Relaxed structures from a DFT study of these cases:
- Sr2HfO4 (P42/ncm)
- Ruddlesden-Popper Sr2HfO4; stress-free
- perovskite SrHfO3; stress-free
- rock-salt SrO; stress-free

They can include metastable forms, forms that only their symmetry keeps from distorting, and reference structures, such as a clean host or a free molecule. Many lattices were held, and may come from another functional. Learned potentials proposed many of the starting structures, and made any amorphous part.

A crystal, started in the Ruddlesden–Popper n = 1 structure (Sr2HfO4), loosely relaxed in PBEsol with the lattice free:
{"group": "Pbca", "cell": {"a": 5.737, "b": 12.648, "c": 5.798}, "sites": [["Hf", "4b", 0, 0, 0.5], ["O", "8c", 0.0157, 0.6629, 0.9415], ["O", "8c", 0.2166, 0.5188, 0.2827], ["Sr", "8c", 0.0221, 0.1498, 0.9872]]}

A crystal, started in the Ruddlesden–Popper n = 1 structure (Sr2HfO4), relaxed in PBEsol with the lattice free:
{"group": "P4_2/ncm", "origin": 2, "cell": {"a": 5.814, "c": 12.45}, "sites": [["Hf", "4c", 0, 0, 0.5], ["O", "4a", 0.25, 0.75, 0], ["O", "4e", 0.25, 0.25, 0.4712], ["O", "8i", 0.0486, 0.0486, 0.6643], ["Sr", "8i", 0.0157, 0.0157, 0.1482]]}

A crystal, started in the Ruddlesden–Popper n = 1 structure (Sr2HfO4), relaxed in r2SCAN+rVV10 with the lattice free:
{"group": "P4_2/ncm", "origin": 2, "cell": {"a": 5.802, "c": 12.545}, "sites": [["Hf", "4c", 0, 0, 0.5], ["O", "4a", 0.25, 0.75, 0], ["O", "4e", 0.25, 0.25, 0.4737], ["O", "8i", 0.0439, 0.0439, 0.6638], ["Sr", "8i", 0.0133, 0.0133, 0.1482]]}

A crystal, started in the Ruddlesden–Popper n = 1 structure (Sr2HfO4), relaxed in LDA with the lattice free:
{"group": "P4_2/ncm", "origin": 2, "cell": {"a": 5.766, "c": 12.314}, "sites": [["Hf", "4c", 0, 0, 0.5], ["O", "4a", 0.25, 0.75, 0], ["O", "4e", 0.25, 0.25, 0.4703], ["O", "8i", 0.0501, 0.0501, 0.6648], ["Sr", "8i", 0.0156, 0.0156, 0.148]]}
